Relaxed point defects in Ga4GeSb2Se (I-4)

Each is one defect in a periodic cell, named by the atoms that it adds and removes. Nearby atoms may have rearranged, and its site needn't be the most stable one. Unless it was free, the lattice is the bulk crystal's, which may come from another functional.

One Se vacancy (Ga24Ge6Sb12Se5, charge +2), relaxed in r2SCAN:
47
Lattice="2.9822 -8.9466 -5.8987 2.9822 8.9466 -5.8987 8.9466 -2.9822 5.8987" pbc="T T T"
Sb 5.956 -2.954 -8.853
Ga 7.607 -1.529 -7.353
Ga 4.343 -4.405 -7.312
Ga 4.359 1.544 -7.342
Sb 5.939 -5.931 -5.878
Ge 2.992 -2.978 -5.901
Ge 8.89 -2.937 -5.856
Sb 5.92 -0.045 -5.95
Ga 7.748 1.376 -4.804
Ga 4.156 4.574 -4.795
Ga 4.399 -7.588 -4.498
Ga 7.527 -4.38 -4.463
Ga 13.467 -4.314 -4.491
Ga 4.431 -1.651 -4.473
Ga 10.419 -1.615 -4.486
Se 5.976 -8.929 -2.959
Sb 2.971 -5.968 -2.977
Se 5.974 -2.998 -2.952
Se 11.927 -2.985 -2.957
Sb 2.954 -0.029 -2.97
Sb 8.937 -0.023 -2.956
Se 11.926 2.96 -2.962
Sb 8.983 -5.952 -2.932
Ga 4.585 -4.544 -1.45
Ga 10.553 1.446 -1.457
Ga 10.604 -10.447 -1.405
Ga 7.37 -7.411 -1.413
Ga 10.584 -4.506 -1.381
Ga 1.337 -1.459 -1.414
Ga 7.334 -1.484 -1.411
Ga 4.353 1.186 -1.135
Ga 7.588 4.79 -1.124
Ge 6.014 -5.906 -0.056
Ge 11.865 -0.075 -0.063
Sb 8.959 -8.952 -0.008
Sb 3.023 -2.973 -0.035
Sb 8.953 -2.987 0.008
Ge 6.023 -0.048 0.031
Sb 8.979 2.944 0.025
Ga 10.492 -7.331 1.381
Ga 7.426 -4.606 1.421
Ga 4.52 -1.372 1.44
Ga 10.456 -1.361 1.428
Ga 7.396 1.379 1.431
Sb 6.022 -2.955 2.946
Se 8.969 0.027 2.947
Ge 8.946 -2.984 5.878

One Se vacancy (Ga24Ge6Sb12Se5, charge -2), loosely relaxed in r2SCAN:
47
Lattice="2.9822 -8.9466 -5.8987 2.9822 8.9466 -5.8987 8.9466 -2.9822 5.8987" pbc="T T T"
Sb 6.028 -3.036 -8.823
Ga 4.39 -4.435 -7.251
Ga 7.619 -1.577 -7.262
Ga 4.36 1.519 -7.287
Sb 6.179 -6.072 -6.197
Ge 2.965 -2.983 -5.863
Sb 5.929 -0.063 -5.871
Sb 11.912 -0.021 -5.912
Ge 2.969 2.929 -5.853
Ge 9.005 -2.99 -5.85
Ge 8.82 2.894 -5.805
Sb 5.871 5.846 -5.786
Ga 4.512 -7.525 -4.635
Ga 7.46 -4.391 -4.565
Ga 10.393 -1.608 -4.463
Ga 13.528 -4.354 -4.449
Ga 4.319 -1.584 -4.381
Ga 7.28 1.606 -4.341
Ga 4.484 4.021 -4.251
Se 5.945 -8.932 -2.98
Sb 3.009 -5.994 -2.991
Sb 8.895 -5.992 -2.965
Sb 8.826 5.976 -2.977
Se 5.928 -3.04 -2.938
Se 11.917 -3 -2.913
Sb 8.919 0.026 -2.92
Se 11.872 2.932 -2.933
Sb 3.159 0.101 -2.665
Ga 5.615 2.49 -2.209
Ga 10.528 -10.542 -1.458
Ga 7.271 -7.415 -1.377
Ga 4.549 -4.55 -1.354
Ga 10.5 -4.566 -1.39
Ga 1.38 -1.488 -1.417
Ga 7.306 -1.437 -1.396
Ga 7.171 4.345 -1.439
Ga 10.519 1.437 -1.314
Ge 5.837 0.256 -0.36
Ge 0.013 -0.015 -0.019
Sb 8.904 -3.016 0.06
Sb 8.97 3.047 0.075
Ga 4.525 -1.268 1.203
Ga 7.35 1.329 1.321
Ga 10.464 -7.361 1.409
Ga 7.302 -4.621 1.418
Ga 10.548 -1.494 1.507
Se 8.938 -0.019 2.942

One Se vacancy (Ga24Ge6Sb12Se5, charge -1, atomic moments summing to 0.6 μB), loosely relaxed in r2SCAN:
47
Lattice="2.9822 -8.9466 -5.8987 2.9822 8.9466 -5.8987 8.9466 -2.9822 5.8987" pbc="T T T"
Sb 6.004 -3.026 -8.841
Ga 4.378 -4.422 -7.257
Ga 7.602 -1.563 -7.296
Ga 4.366 1.526 -7.303
Sb 6.112 -6.02 -6.093
Ge 8.951 -3.011 -5.891
Sb 5.937 -0.046 -5.881
Sb 11.919 -0.014 -5.904
Ge 2.986 2.935 -5.865
Ge 8.873 2.945 -5.827
Sb 5.906 5.861 -5.793
Ga 4.486 -7.535 -4.588
Ga 7.455 -4.372 -4.521
Ga 13.497 -4.355 -4.496
Ga 10.396 -1.646 -4.512
Ga 4.347 -1.595 -4.431
Ga 7.378 1.591 -4.399
Ga 4.491 4.079 -4.276
Se 5.949 -8.934 -2.969
Sb 3.009 -5.972 -2.983
Sb 8.9 -5.979 -2.951
Sb 8.831 5.964 -2.964
Se 5.942 -3.011 -2.936
Se 11.916 -3.006 -2.93
Sb 8.949 0.008 -2.928
Se 11.916 2.977 -2.928
Sb 3.152 0.114 -2.798
Ga 5.25 2.118 -2.015
Ga 7.136 4.326 -1.482
Ga 10.527 -10.522 -1.446
Ga 7.286 -7.42 -1.371
Ga 10.515 -4.552 -1.391
Ga 4.574 -4.53 -1.368
Ga 1.418 -1.441 -1.369
Ga 7.334 -1.433 -1.386
Ga 10.56 1.446 -1.347
Ge 5.908 0.187 -0.228
Ge 11.911 -5.964 0.019
Sb 8.923 -3.004 0.043
Sb 8.948 3.012 0.015
Ga 4.523 -1.288 1.253
Ga 10.472 -7.342 1.411
Ga 7.342 -4.595 1.433
Ga 7.383 1.351 1.372
Ga 10.524 -1.451 1.46
Se 8.943 -0.014 2.946
Ge 8.953 -2.976 5.884

One Se vacancy (Ga24Ge6Sb12Se5, charge -3, atomic moments summing to 0.6 μB), loosely relaxed in r2SCAN:
47
Lattice="2.9822 -8.9466 -5.8987 2.9822 8.9466 -5.8987 8.9466 -2.9822 5.8987" pbc="T T T"
Sb 5.994 -3.043 -8.806
Sb 5.944 2.955 -8.835
Ga 7.61 -1.59 -7.271
Ga 4.38 -4.451 -7.202
Ga 4.35 1.503 -7.231
Sb 6.13 -6.091 -6.122
Sb 5.963 -0.083 -5.861
Sb 11.919 -0.039 -5.915
Ge 8.995 -3.002 -5.842
Ge 2.965 2.941 -5.829
Ge 8.832 2.872 -5.824
Sb 5.853 5.84 -5.75
Ga 4.465 -7.487 -4.594
Ga 7.423 -4.393 -4.564
Ga 13.547 -4.367 -4.443
Ga 4.3 -1.58 -4.404
Ga 10.404 -1.638 -4.45
Ga 7.336 1.576 -4.317
Ga 4.45 3.995 -4.174
Se 5.95 -8.939 -3
Sb 8.9 -5.985 -2.984
Sb 8.83 6.015 -2.99
Se 5.905 -3.026 -2.933
Se 11.938 -3.024 -2.901
Sb 8.964 -0.04 -2.929
Se 11.856 2.938 -2.928
Sb 3.119 0.07 -2.693
Ga 5.853 2.579 -2.45
Ga 10.553 -10.537 -1.46
Ga 7.279 -7.42 -1.395
Ga 10.486 -4.564 -1.382
Ga 1.39 -1.497 -1.4
Ga 7.279 -1.417 -1.395
Ga 7.203 4.394 -1.418
Ga 4.536 -4.545 -1.324
Ga 10.517 1.409 -1.315
Ge 5.834 0.326 -0.432
Ge 11.888 -5.973 0.035
Sb 8.88 -3.001 0.043
Ge 0.023 -0.015 -0.007
Sb 8.983 3.05 0.06
Ga 4.54 -1.24 1.145
Ga 7.34 1.343 1.29
Ga 10.445 -7.356 1.428
Ga 7.282 -4.613 1.405
Ga 10.537 -1.499 1.5
Se 8.946 -0.02 2.938

One Sb vacancy (Ga24Ge6Sb11Se6, charge +3), relaxed in r2SCAN:
47
Lattice="2.9822 -8.9466 -5.8987 2.9822 8.9466 -5.8987 8.9466 -2.9822 5.8987" pbc="T T T"
Sb 5.92 -2.967 -8.899
Ga 7.834 -1.804 -7.564
Ga 4.08 1.822 -7.572
Ga 4.4 -4.475 -7.325
Sb 5.986 -5.978 -5.909
Ge 8.935 -2.955 -5.783
Ge 2.949 2.953 -5.792
Ga 4.435 -7.622 -4.558
Ga 7.47 -4.373 -4.473
Ga 13.469 -4.302 -4.548
Ga 10.408 -1.529 -4.506
Ga 4.452 4.363 -4.505
Ga 4.133 -1.855 -4.258
Ga 7.779 1.863 -4.228
Se 5.981 -8.961 -2.984
Sb 3.035 -5.984 -3.009
Sb 8.948 -5.961 -2.964
Se 11.899 -2.973 -2.973
Se 11.937 2.952 -2.966
Se 5.947 -2.989 -2.934
Sb 8.958 -0.042 -2.876
Sb 2.996 0.056 -2.901
Se 5.966 3.024 -2.912
Sb 8.948 5.964 -2.945
Ga 10.58 -10.476 -1.439
Ga 7.371 -7.44 -1.425
Ga 4.552 -4.515 -1.402
Ga 10.516 -4.504 -1.41
Ga 1.354 -1.474 -1.409
Ga 4.657 1.45 -1.357
Ga 10.584 1.464 -1.37
Ga 7.333 4.576 -1.368
Ga 7.309 -1.463 -1.345
Ge 5.965 -5.983 -0.109
Ge 11.94 -5.98 -0.131
Sb 8.984 -8.938 -0.031
Sb 2.979 -2.982 -0.015
Sb 8.903 -3.036 0.019
Ge 5.987 0.001 0.027
Sb 8.939 2.997 0.014
Ga 10.505 -7.312 1.38
Ga 7.356 -4.646 1.437
Ga 4.554 -1.397 1.381
Ga 10.422 -1.433 1.427
Ga 7.419 1.373 1.415
Se 8.963 0 2.937
Ge 8.948 -2.977 5.841

One Sb vacancy (Ga24Ge6Sb11Se6, charge -3), loosely relaxed in r2SCAN:
47
Lattice="2.9822 -8.9466 -5.8987 2.9822 8.9466 -5.8987 8.9466 -2.9822 5.8987" pbc="T T T"
Sb 6.046 -2.773 -8.709
Sb 5.916 2.802 -8.664
Ga 4.42 -4.265 -7.205
Ga 7.587 -1.113 -7.082
Ga 4.285 1.223 -7.012
Ge 8.875 -2.913 -5.93
Sb 5.986 5.897 -5.913
Sb 5.959 -5.925 -5.83
Ge 8.706 2.613 -5.802
Ge 3.273 -2.672 -5.75
Ga 4.729 -0.521 -5.158
Ga 7.179 0.555 -5.158
Ga 4.419 -7.581 -4.45
Ga 13.484 -4.384 -4.514
Ga 10.439 -1.648 -4.526
Ga 7.505 -4.278 -4.408
Ga 4.33 4.416 -4.404
Sb 8.886 -0.1 -3.076
Sb 3.03 0.089 -3.055
Se 6.091 -8.938 -3.024
Se 11.902 -3.039 -2.99
Se 5.876 3.006 -2.964
Sb 8.967 -5.945 -2.936
Se 5.951 -3.066 -2.856
Se 11.958 2.945 -2.936
Sb 8.92 5.929 -2.94
Ga 1.473 -1.439 -1.462
Ga 10.48 1.388 -1.482
Ga 10.579 -10.499 -1.393
Ga 7.375 -7.395 -1.378
Ga 7.355 -1.539 -1.424
Ga 4.566 1.508 -1.41
Ga 7.175 4.526 -1.432
Ga 4.667 -4.66 -1.345
Ga 10.581 -4.564 -1.332
Ge 5.995 -0.003 -0.086
Sb 8.903 2.995 -0.058
Sb 9.07 -8.891 0.046
Ge 0.059 -0.03 -0.03
Ge 11.874 0.026 0.008
Sb 8.869 -3.08 0.079
Ga 4.582 -1.395 1.33
Ga 7.235 -4.802 1.416
Ga 10.393 -1.318 1.444
Ga 7.378 1.377 1.386
Ga 10.74 -7.262 1.492
Se 8.919 0.1 3.004

One Sb vacancy (Ga24Ge6Sb11Se6, charge +1), relaxed in r2SCAN:
47
Lattice="2.9822 -8.9466 -5.8987 2.9822 8.9466 -5.8987 8.9466 -2.9822 5.8987" pbc="T T T"
Sb 5.957 -2.946 -8.9
Se 8.883 0.016 -8.852
Sb 5.965 2.92 -8.835
Ga 4.402 -4.444 -7.39
Ga 7.154 -1.183 -7.222
Ga 4.842 1.072 -7.148
Sb 5.977 -5.946 -5.937
Ge 8.757 -2.777 -5.929
Ge 3.204 2.756 -5.936
Sb 5.948 5.969 -5.904
Ga 4.444 -7.543 -4.53
Ga 13.434 -4.35 -4.542
Ga 7.495 -4.314 -4.532
Ga 10.381 -1.593 -4.528
Ga 4.425 4.325 -4.515
Ga 4.159 -1.814 -4.324
Ga 7.759 1.829 -4.272
Sb 8.946 -5.944 -3.013
Se 5.941 -2.969 -2.951
Se 11.964 -2.997 -2.954
Sb 8.964 -0.057 -2.886
Sb 2.991 0.044 -2.904
Se 5.964 3.011 -2.925
Ga 7.337 -7.422 -1.481
Ga 10.552 -4.511 -1.466
Ga 10.577 -10.464 -1.429
Ga 4.528 -4.504 -1.444
Ga 1.339 -1.441 -1.382
Ga 10.689 1.341 -1.38
Ga 4.64 1.454 -1.361
Ga 7.263 4.642 -1.384
Ga 7.308 -1.465 -1.337
Ge 5.959 -5.954 -0.122
Ge 11.917 -6.023 -0.126
Sb 8.95 2.976 -0.066
Ge 11.917 -11.895 -0.006
Sb 8.949 -8.924 -0.037
Sb 8.938 -3.037 0.005
Ge 5.959 -0.004 0.038
Ga 10.505 -7.357 1.423
Ga 7.358 -4.626 1.431
Ga 4.488 -1.364 1.412
Ga 10.514 -1.399 1.366
Ga 7.429 1.382 1.377
Se 8.954 -5.982 2.934
Sb 5.949 -2.955 2.949
Se 8.976 0 2.896

One Sb vacancy (Ga24Ge6Sb11Se6, charge -1), loosely relaxed in r2SCAN:
47
Lattice="2.9822 -8.9466 -5.8987 2.9822 8.9466 -5.8987 8.9466 -2.9822 5.8987" pbc="T T T"
Sb 5.967 -2.945 -8.899
Sb 5.978 2.953 -8.848
Ga 4.401 -4.32 -7.281
Ga 7.119 -1.096 -7.252
Ga 4.788 1.117 -7.225
Ge 8.756 -2.754 -5.953
Sb 5.995 -5.885 -5.871
Ge 3.112 2.755 -5.938
Sb 5.966 5.901 -5.902
Ge 3.258 -2.689 -5.844
Ge 8.681 2.653 -5.841
Ga 13.438 -4.376 -4.568
Ga 10.423 -1.555 -4.569
Ga 4.911 -1.005 -4.585
Ga 7.005 0.961 -4.605
Ga 4.453 -7.536 -4.528
Ga 4.401 4.279 -4.489
Ga 7.511 -4.229 -4.433
Se 5.953 -8.933 -2.998
Se 11.946 -2.992 -3.016
Sb 8.924 -0.09 -2.953
Se 5.932 2.946 -2.967
Sb 8.919 5.961 -2.955
Sb 8.955 -5.917 -2.938
Se 5.974 -2.968 -2.869
Sb 3.025 0.041 -2.919
Se 11.931 2.938 -2.926
Ga 10.591 -10.477 -1.431
Ga 7.304 -7.405 -1.429
Ga 4.608 -4.607 -1.379
Ga 10.609 -4.49 -1.393
Ga 1.413 -1.452 -1.399
Ga 10.601 1.308 -1.434
Ga 4.593 1.505 -1.362
Ga 7.194 4.615 -1.429
Ga 7.373 -1.519 -1.331
Sb 8.901 2.972 -0.077
Sb 9.051 -8.845 -0.031
Ge 0.023 0.006 -0.022
Ge 5.971 0 -0.018
Sb 8.872 -3.127 0.099
Ga 10.669 -7.177 1.403
Ga 7.212 -4.817 1.443
Ga 4.513 -1.378 1.369
Ga 10.468 -1.429 1.425
Ga 7.383 1.382 1.404
Se 8.969 0.058 2.95

One Sb vacancy (Ga24Ge6Sb11Se6, charge +2, atomic moments summing to 0.4 μB), relaxed in r2SCAN:
47
Lattice="2.9822 -8.9466 -5.8987 2.9822 8.9466 -5.8987 8.9466 -2.9822 5.8987" pbc="T T T"
Sb 5.918 -2.955 -8.914
Sb 5.976 2.934 -8.856
Ga 7.681 -1.653 -7.465
Ga 4.395 -4.45 -7.343
Ga 4.413 1.463 -7.266
Sb 5.981 -5.959 -5.916
Ge 3.003 2.911 -5.867
Ge 8.915 -2.924 -5.814
Ga 4.425 -7.579 -4.536
Ga 7.475 -4.349 -4.481
Ga 13.43 -4.303 -4.54
Ga 10.414 -1.547 -4.495
Ga 4.425 4.349 -4.513
Ga 4.161 -1.791 -4.319
Ga 7.716 1.814 -4.306
Se 5.969 -8.946 -2.987
Sb 8.946 -5.956 -2.977
Se 11.918 -2.961 -2.96
Se 11.935 2.953 -2.964
Se 5.945 -2.96 -2.949
Sb 8.943 -0.039 -2.899
Sb 2.986 0.061 -2.902
Se 5.954 3.021 -2.928
Ga 10.577 -10.475 -1.429
Ga 7.364 -7.434 -1.439
Ga 4.548 -4.51 -1.443
Ga 10.535 -4.496 -1.44
Ga 1.349 -1.465 -1.397
Ga 10.594 1.429 -1.388
Ga 4.646 1.457 -1.36
Ga 7.313 4.591 -1.395
Ga 7.316 -1.461 -1.343
Ge 5.962 -5.966 -0.122
Ge 11.922 -5.987 -0.124
Sb 8.978 -8.932 -0.025
Sb 2.975 -2.992 -0.017
Sb 8.922 -3.031 0.019
Ge 5.976 0.001 0.028
Sb 8.936 2.996 -0.025
Ga 10.519 -7.336 1.41
Ga 7.361 -4.645 1.431
Ga 4.532 -1.396 1.382
Ga 10.451 -1.395 1.412
Ga 7.419 1.382 1.399
Sb 5.965 -2.976 2.944
Se 8.956 0.008 2.931
Ge 8.943 -2.969 5.867

One Sb vacancy (Ga24Ge6Sb11Se6, charge -2, atomic moments summing to 0.5 μB), loosely relaxed in r2SCAN:
47
Lattice="2.9822 -8.9466 -5.8987 2.9822 8.9466 -5.8987 8.9466 -2.9822 5.8987" pbc="T T T"
Sb 6.019 -2.79 -8.729
Sb 5.916 2.814 -8.682
Ga 4.409 -4.286 -7.222
Ga 7.611 -1.261 -7.098
Ga 4.247 1.311 -7.041
Sb 5.992 5.893 -5.914
Sb 5.957 -5.916 -5.828
Ge 8.925 -2.924 -5.824
Ge 3.248 -2.687 -5.8
Ge 8.727 2.594 -5.825
Ga 4.668 -0.511 -5.298
Ga 7.216 0.529 -5.139
Ga 4.419 -7.575 -4.459
Ga 13.499 -4.357 -4.536
Ga 10.456 -1.596 -4.455
Ga 7.478 -4.286 -4.366
Ga 4.35 4.409 -4.409
Sb 3.099 0.087 -3.069
Se 6.046 -8.949 -3.002
Se 11.915 -3.03 -2.985
Sb 8.856 -0.098 -3.001
Sb 8.977 -5.966 -2.944
Se 11.961 2.945 -2.942
Se 5.889 3.036 -2.95
Sb 8.929 5.932 -2.947
Se 5.932 -3.093 -2.818
Ga 1.498 -1.444 -1.481
Ga 10.468 1.431 -1.462
Ga 10.586 -10.491 -1.406
Ga 7.38 -7.414 -1.395
Ga 10.563 -4.548 -1.354
Ga 7.317 -1.569 -1.386
Ga 4.59 1.538 -1.407
Ga 7.184 4.566 -1.435
Ga 4.646 -4.689 -1.34
Ge 0.079 -0.015 -0.059
Ge 5.981 0.007 -0.072
Sb 9.063 -8.891 0.037
Ge 11.846 0.064 0.027
Sb 8.892 3.029 -0.046
Sb 8.874 -3.085 0.096
Ga 4.569 -1.392 1.341
Ga 7.236 -4.821 1.42
Ga 10.415 -1.336 1.44
Ga 7.396 1.369 1.382
Ga 10.726 -7.252 1.484
Se 8.937 0.077 2.986

One Sb vacancy (Ga24Ge6Sb11Se6, charge -4, atomic moments summing to 0.6 μB), loosely relaxed in r2SCAN:
47
Lattice="2.9822 -8.9466 -5.8987 2.9822 8.9466 -5.8987 8.9466 -2.9822 5.8987" pbc="T T T"
Sb 6.012 -2.796 -8.678
Sb 5.929 2.838 -8.663
Ga 4.367 -4.311 -7.209
Ga 7.418 -1.088 -6.963
Ga 4.456 1.229 -6.885
Ge 8.832 -2.907 -5.925
Sb 5.993 5.907 -5.903
Sb 5.942 -5.959 -5.846
Ge 8.781 2.687 -5.815
Ge 3.202 -2.747 -5.74
Ga 4.865 -0.725 -5.171
Ga 7.056 0.8 -5.155
Ga 13.468 -4.384 -4.485
Ga 10.395 -1.675 -4.497
Ga 4.414 -7.59 -4.431
Ga 7.502 -4.319 -4.428
Ga 4.324 4.437 -4.385
Sb 3.068 0.018 -3.095
Sb 8.865 -0.022 -3.114
Se 6.053 -8.963 -2.997
Se 11.926 -3.01 -2.966
Se 5.887 3.015 -2.957
Sb 8.921 5.93 -2.951
Sb 8.977 -5.968 -2.944
Se 5.969 -3.038 -2.894
Se 11.954 2.954 -2.937
Ga 7.374 -1.501 -1.459
Ga 1.478 -1.429 -1.459
Ga 10.489 1.373 -1.475
Ga 10.569 -10.518 -1.389
Ga 7.367 -7.415 -1.4
Ga 4.698 -4.623 -1.363
Ga 10.604 -4.567 -1.365
Ga 4.556 1.487 -1.438
Ga 7.173 4.549 -1.412
Ge 5.991 -0.004 -0.095
Sb 8.912 3.001 -0.057
Sb 9.022 -8.938 0.043
Sb 8.916 -3.037 0.031
Ge 0.051 -0.042 -0.013
Ge 11.917 0.034 0.01
Ga 4.569 -1.369 1.342
Ga 7.294 -4.74 1.378
Ga 10.451 -1.331 1.43
Ga 7.385 1.371 1.365
Ga 10.678 -7.31 1.464
Se 8.916 0.052 2.98

One Ge vacancy (Ga24Ge5Sb12Se6, charge -4), loosely relaxed in r2SCAN:
47
Lattice="2.9822 -8.9466 -5.8987 2.9822 8.9466 -5.8987 8.9466 -2.9822 5.8987" pbc="T T T"
Sb 5.978 -2.853 -9.019
Se 8.973 -0.03 -8.822
Ga 4.41 -4.302 -7.402
Ga 4.336 1.56 -7.378
Ga 7.596 -1.578 -7.334
Sb 5.849 -5.963 -5.906
Ge 8.941 -3.006 -5.885
Sb 12.004 -0.121 -5.941
Sb 5.915 -0.026 -5.923
Ge 3.004 2.992 -5.935
Ga 4.014 -7.961 -4.997
Ga 13.93 -3.922 -4.974
Ga 7.468 -4.397 -4.526
Ga 4.302 -1.575 -4.456
Ga 10.381 -1.606 -4.475
Ga 7.483 1.59 -4.532
Ga 4.463 4.389 -4.537
Sb 3.02 -6.073 -3.111
Se 5.934 -2.978 -2.95
Se 11.889 -2.976 -2.95
Se 5.973 2.966 -2.966
Se 11.915 2.953 -2.969
Sb 8.942 -5.97 -2.94
Sb 8.905 -0.006 -2.945
Sb 2.868 -0.011 -2.813
Sb 9.087 5.976 -2.794
Ga 7.376 -7.515 -1.381
Ga 4.54 -4.608 -1.446
Ga 10.52 -4.449 -1.391
Ga 7.286 -1.415 -1.355
Ga 4.539 1.482 -1.37
Ga 10.531 1.458 -1.419
Ga 7.383 4.498 -1.367
Ga 11.021 -10.801 -1.024
Ga 1.019 -1.157 -0.942
Ge 5.98 -6.006 -0.039
Ge 11.883 -5.961 -0.029
Sb 3.03 -2.949 -0.03
Sb 8.897 -2.964 0.064
Ge 5.927 0.04 0.056
Sb 9.061 3.07 0.056
Ga 10.433 -7.377 1.389
Ga 10.521 -1.328 1.435
Ga 7.476 1.422 1.369
Ga 7.351 -4.642 1.462
Ga 4.59 -1.433 1.52
Se 8.989 0.083 2.913

One Ge vacancy (Ga24Ge5Sb12Se6, charge +2), relaxed in r2SCAN:
47
Lattice="2.9822 -8.9466 -5.8987 2.9822 8.9466 -5.8987 8.9466 -2.9822 5.8987" pbc="T T T"
Sb 6.026 -3.02 -8.793
Se 8.986 -0.036 -8.809
Sb 5.869 3.029 -8.748
Ga 4.283 -4.469 -7.315
Ga 7.553 -1.508 -7.22
Ga 4.334 1.5 -7.218
Sb 6.002 -5.983 -6
Ge 8.928 -3.01 -5.909
Sb 5.928 -0.016 -5.824
Ga 4.431 4.394 -4.575
Ga 7.505 -4.376 -4.476
Ga 4.392 -1.677 -4.464
Ga 10.383 -1.625 -4.541
Ga 7.514 1.619 -4.504
Ga 13.125 -4.709 -4.165
Ga 4.743 -7.223 -4.119
Sb 8.973 -5.987 -2.953
Se 5.968 -2.991 -2.953
Sb 2.967 0.036 -2.997
Sb 8.99 0.019 -2.997
Se 5.966 3.025 -3.013
Se 11.892 -2.984 -2.911
Ga 4.651 1.422 -1.506
Ga 10.627 1.479 -1.498
Ga 7.3 4.582 -1.485
Ga 7.439 -7.467 -1.374
Ga 10.519 -4.547 -1.352
Ga 4.552 -4.422 -1.364
Ga 7.392 -1.436 -1.44
Ga 1.031 -0.992 -1.426
Sb 9.127 -9.165 -0.054
Sb 2.799 -2.749 -0.056
Ge 6.008 0.017 -0.074
Sb 8.917 2.964 -0.144
Ge 5.955 -5.985 -0.04
Ge 11.919 -5.991 -0.004
Sb 8.942 -2.974 0.004
Ge 11.914 0.046 -0.043
Ga 4.54 -1.323 1.32
Ga 10.467 -7.37 1.355
Ga 7.389 -4.628 1.358
Ga 10.509 -1.329 1.352
Ga 7.407 1.352 1.395
Se 8.955 -5.901 2.91
Sb 5.968 -2.994 2.872
Se 8.959 -0.064 2.934
Ga 7.885 -1.941 4.447

One Ge vacancy (Ga24Ge5Sb12Se6, charge -2), loosely relaxed in r2SCAN:
47
Lattice="2.9822 -8.9466 -5.8987 2.9822 8.9466 -5.8987 8.9466 -2.9822 5.8987" pbc="T T T"
Sb 5.916 -2.808 -9.015
Se 9.021 -0.036 -8.796
Ga 4.36 -4.314 -7.423
Ga 4.349 1.54 -7.351
Ga 7.544 -1.568 -7.318
Sb 5.941 -5.894 -5.957
Ge 8.933 -3.007 -5.919
Sb 5.893 -0.034 -5.886
Ga 4.474 -7.842 -4.687
Ga 13.449 -4 -4.682
Ga 4.383 4.465 -4.608
Ga 7.507 -4.375 -4.499
Ga 10.361 -1.599 -4.523
Ga 7.477 1.597 -4.54
Ga 4.321 -1.629 -4.428
Sb 3.031 -6.114 -3.099
Sb 8.984 -5.985 -2.954
Sb 8.906 -0.002 -2.975
Se 5.945 3.033 -3.036
Se 5.952 -2.99 -2.942
Se 11.813 -2.971 -2.897
Sb 2.964 0.103 -2.868
Sb 9 5.858 -2.893
Ga 4.504 -4.554 -1.469
Ga 10.568 1.468 -1.505
Ga 7.46 -7.511 -1.385
Ga 7.324 -1.429 -1.366
Ga 4.635 1.539 -1.416
Ga 7.311 4.467 -1.421
Ga 10.495 -4.506 -1.33
Ga 1.233 -0.46 -0.838
Sb 9.144 -9.215 -0.085
Ge 5.969 -6.008 -0.054
Sb 2.861 -2.772 -0.094
Ge 11.933 0.03 -0.088
Ge 11.892 -5.996 0.001
Ge 5.974 0.055 0.023
Sb 8.995 2.995 -0.025
Sb 8.913 -2.962 0.081
Ga 10.443 -7.438 1.353
Ga 7.4 -4.702 1.418
Ga 4.587 -1.405 1.438
Ga 10.519 -1.275 1.413
Ga 7.515 1.363 1.408
Se 8.963 -6.041 2.864
Se 8.998 0.029 2.944
Ga 7.768 -2.504 5.01

One Ge vacancy (Ga24Ge5Sb12Se6, charge -3, atomic moments summing to 0.6 μB), loosely relaxed in r2SCAN:
47
Lattice="2.9822 -8.9466 -5.8987 2.9822 8.9466 -5.8987 8.9466 -2.9822 5.8987" pbc="T T T"
Sb 5.965 -2.859 -8.992
Se 8.964 -0.023 -8.828
Ga 4.396 -4.335 -7.39
Ga 4.343 1.556 -7.355
Ga 7.594 -1.58 -7.328
Sb 5.857 -5.979 -5.903
Ge 8.943 -3.016 -5.888
Sb 12.028 -0.145 -5.928
Sb 5.929 -0.028 -5.916
Ga 4.076 -7.974 -4.878
Ga 13.829 -3.899 -4.852
Ga 7.472 -4.406 -4.528
Ga 4.339 -1.594 -4.465
Ga 10.384 -1.625 -4.473
Ga 7.492 1.588 -4.526
Ga 4.436 4.399 -4.538
Sb 3.005 -6.065 -3.092
Se 5.948 -2.985 -2.951
Se 5.977 2.986 -2.977
Sb 8.958 -5.978 -2.948
Se 11.897 -2.981 -2.933
Sb 2.925 0.02 -2.856
Sb 8.928 0.002 -2.946
Sb 9.019 5.946 -2.853
Ga 4.527 -4.578 -1.463
Ga 7.389 -7.502 -1.399
Ga 10.529 -4.478 -1.381
Ga 7.312 -1.421 -1.365
Ga 4.567 1.503 -1.387
Ga 10.548 1.477 -1.421
Ga 7.369 4.478 -1.369
Ga 10.925 -10.973 -1.07
Ga 1.032 -0.957 -1.031
Ge 5.97 -5.997 -0.035
Ge 11.9 -5.972 -0.019
Sb 2.958 -2.899 -0.042
Ge 5.95 0.044 0.033
Ge 11.946 0.015 -0.04
Sb 8.916 -2.967 0.056
Sb 9.059 3.06 0.065
Ga 10.443 -7.364 1.393
Ga 7.365 -4.64 1.438
Ga 10.52 -1.32 1.427
Ga 7.488 1.395 1.384
Ga 4.563 -1.395 1.475
Se 8.934 -5.96 2.934
Se 8.977 0.017 2.951
